Relaxed structures: monolayer antimonene on HfSiS

The learned potential PET-MAD placed the sheet on the contact. DFT then relaxed the sheet and the contact's outer planes.

The sheet on a slab of the contact (Hf32S32Sb14Si32), relaxed in r2SCAN+rVV10:
110
Lattice="0 7.0505 0 -14.2472 -3.5253 0 0 0 32.8469" pbc="T T F"
S -12.466 -1.763 6.978
S -8.905 -1.763 6.978
S -12.466 1.763 6.978
S -8.905 1.763 6.978
S -5.343 1.763 6.978
S -1.781 1.763 6.978
S -5.343 5.288 6.978
S -1.781 5.288 6.978
Hf -10.685 0 7.965
Hf -7.124 0 7.965
Hf -3.562 0 7.965
Hf 0 0 7.965
Hf -10.685 3.525 7.965
Hf -7.124 3.525 7.965
Hf -3.562 3.525 7.965
Hf 0 3.525 7.965
Si -10.685 -1.763 10.084
Si -7.124 -1.763 10.084
Si -12.466 0 10.084
Si -8.905 0 10.084
Si -5.343 0 10.084
Si -1.781 0 10.084
Si -10.685 1.763 10.084
Si -7.124 1.763 10.084
Si -3.562 1.763 10.084
Si 0 1.763 10.084
Si -12.466 3.525 10.084
Si -8.905 3.525 10.084
Si -5.343 3.525 10.084
Si -1.781 3.525 10.084
Si -3.562 5.288 10.084
Si 0 5.288 10.084
Hf -12.466 -1.763 12.233
Hf -8.905 -1.763 12.233
Hf -12.466 1.763 12.233
Hf -8.905 1.763 12.233
Hf -5.343 1.763 12.233
Hf -1.781 1.763 12.233
Hf -5.343 5.288 12.233
Hf -1.781 5.288 12.233
S -10.685 0 13.105
S -7.124 0 13.105
S -3.562 0 13.105
S 0 0 13.105
S -10.685 3.525 13.105
S -7.124 3.525 13.105
S -3.562 3.525 13.105
S 0 3.525 13.105
S -12.466 -1.763 15.019
S -8.905 -1.763 15.019
S -12.466 1.763 15.019
S -8.905 1.763 15.019
S -5.343 1.763 15.019
S -1.781 1.763 15.019
S -5.343 5.288 15.019
S -1.781 5.288 15.019
Hf -10.685 0 15.892
Hf -7.124 0 15.892
Hf -3.562 0 15.892
Hf 0 0 15.892
Hf -10.685 3.525 15.892
Hf -7.124 3.525 15.892
Hf -3.562 3.525 15.892
Hf 0 3.525 15.892
Si -10.684 -1.762 18.042
Si -7.123 -1.763 18.044
Si -12.466 0.002 18.039
Si -8.905 0 18.039
Si -5.343 -0.002 18.038
Si -1.781 -0.002 18.037
Si -10.686 1.763 18.044
Si -7.124 1.763 18.042
Si -3.562 1.763 18.039
Si 0 1.763 18.04
Si -12.466 3.524 18.038
Si -8.904 3.526 18.039
Si -5.343 3.527 18.039
Si -1.781 3.527 18.038
Si -3.562 5.287 18.044
Si 0 5.287 18.044
Hf -1.781 1.762 20.149
Hf -12.464 -1.762 20.154
Hf -8.9 -1.762 20.162
Hf -12.47 1.764 20.166
Hf -8.909 1.764 20.161
Hf -5.345 1.763 20.153
Hf -5.338 5.289 20.167
Hf -1.781 5.289 20.167
S -10.688 -0.002 21.133
S -7.123 -0.001 21.13
S -3.56 -0.002 21.126
S -10.685 3.524 21.13
S -7.121 3.524 21.133
S -3.56 3.522 21.134
S -0.002 3.522 21.134
S -0.001 7.049 21.126
Sb -9.841 -1.786 24.249
Sb -7.957 1.738 24.249
Sb -12.007 1.759 24.206
Sb -5.792 5.285 24.206
Sb -1.776 5.294 24.189
Sb -13.947 -1.807 24.291
Sb -3.848 1.718 24.292
Sb -11.888 -0.577 25.845
Sb -5.909 2.949 25.843
Sb -1.774 2.958 25.831
Sb -7.811 -0.61 25.866
Sb -3.782 -0.648 25.886
Sb -14.016 2.877 25.886
Sb -9.987 2.916 25.866

The sheet on a slab of the contact (Hf24S24Sb10Si24), relaxed in r2SCAN+rVV10:
82
Lattice="0 7.0505 0 -10.1766 -3.5253 0 0 0 33.2272" pbc="T T F"
S -8.48 -1.763 7
S -5.088 -1.763 7
S -8.48 1.763 7
S -5.088 1.763 7
S -1.696 1.763 7
S -1.696 5.288 7
Hf -6.784 0 8.021
Hf -3.392 0 8.021
Hf 0 0 8.021
Hf -6.784 3.525 8.021
Hf -3.392 3.525 8.021
Hf 0 3.525 8.021
Si -6.784 -1.763 10.16
Si -8.48 0 10.16
Si -5.088 0 10.16
Si -1.696 0 10.16
Si -6.784 1.763 10.16
Si -3.392 1.763 10.16
Si 0 1.763 10.16
Si -8.48 3.525 10.16
Si -5.088 3.525 10.16
Si -1.696 3.525 10.16
Si -3.392 5.288 10.16
Si 0 5.288 10.16
Hf -8.48 -1.763 12.321
Hf -5.088 -1.763 12.321
Hf -8.48 1.763 12.321
Hf -5.088 1.763 12.321
Hf -1.696 1.763 12.321
Hf -1.696 5.288 12.321
S -6.784 0 13.23
S -3.392 0 13.23
S 0 0 13.23
S -6.784 3.525 13.23
S -3.392 3.525 13.23
S 0 3.525 13.23
S -8.48 -1.763 15.186
S -5.088 -1.763 15.186
S -8.48 1.763 15.186
S -5.088 1.763 15.186
S -1.696 1.763 15.186
S -1.696 5.288 15.186
Hf -6.784 0 16.096
Hf -3.392 0 16.096
Hf 0 0 16.096
Hf -6.784 3.525 16.096
Hf -3.392 3.525 16.096
Hf 0 3.525 16.096
Si -6.785 -1.763 18.245
Si -6.784 1.762 18.246
Si -3.392 1.762 18.247
Si 0 1.762 18.246
Si -3.392 5.288 18.244
Si 0.001 5.288 18.245
Si -8.48 0 18.267
Si -5.088 0.001 18.266
Si -1.696 0.001 18.266
Si -8.481 3.525 18.266
Si -5.088 3.524 18.265
Si -1.696 3.524 18.265
Hf -8.484 -1.762 20.395
Hf -5.09 -1.763 20.389
Hf -8.477 1.763 20.394
Hf -5.086 1.763 20.397
Hf -1.698 1.763 20.398
Hf -1.695 5.288 20.389
S -6.782 0 21.405
S -3.392 -0.001 21.406
S -0.002 0 21.406
S -6.785 3.524 21.403
S -3.392 3.522 21.401
S 0 3.524 21.403
Sb -7.534 -1.784 24.596
Sb -9.463 1.739 24.598
Sb -5.415 1.771 24.555
Sb -1.402 1.772 24.554
Sb -3.412 5.246 24.628
Sb -9.56 -0.607 26.22
Sb -5.477 -0.577 26.178
Sb -7.435 2.92 26.218
Sb -3.408 2.892 26.243
Sb -1.345 6.474 26.176
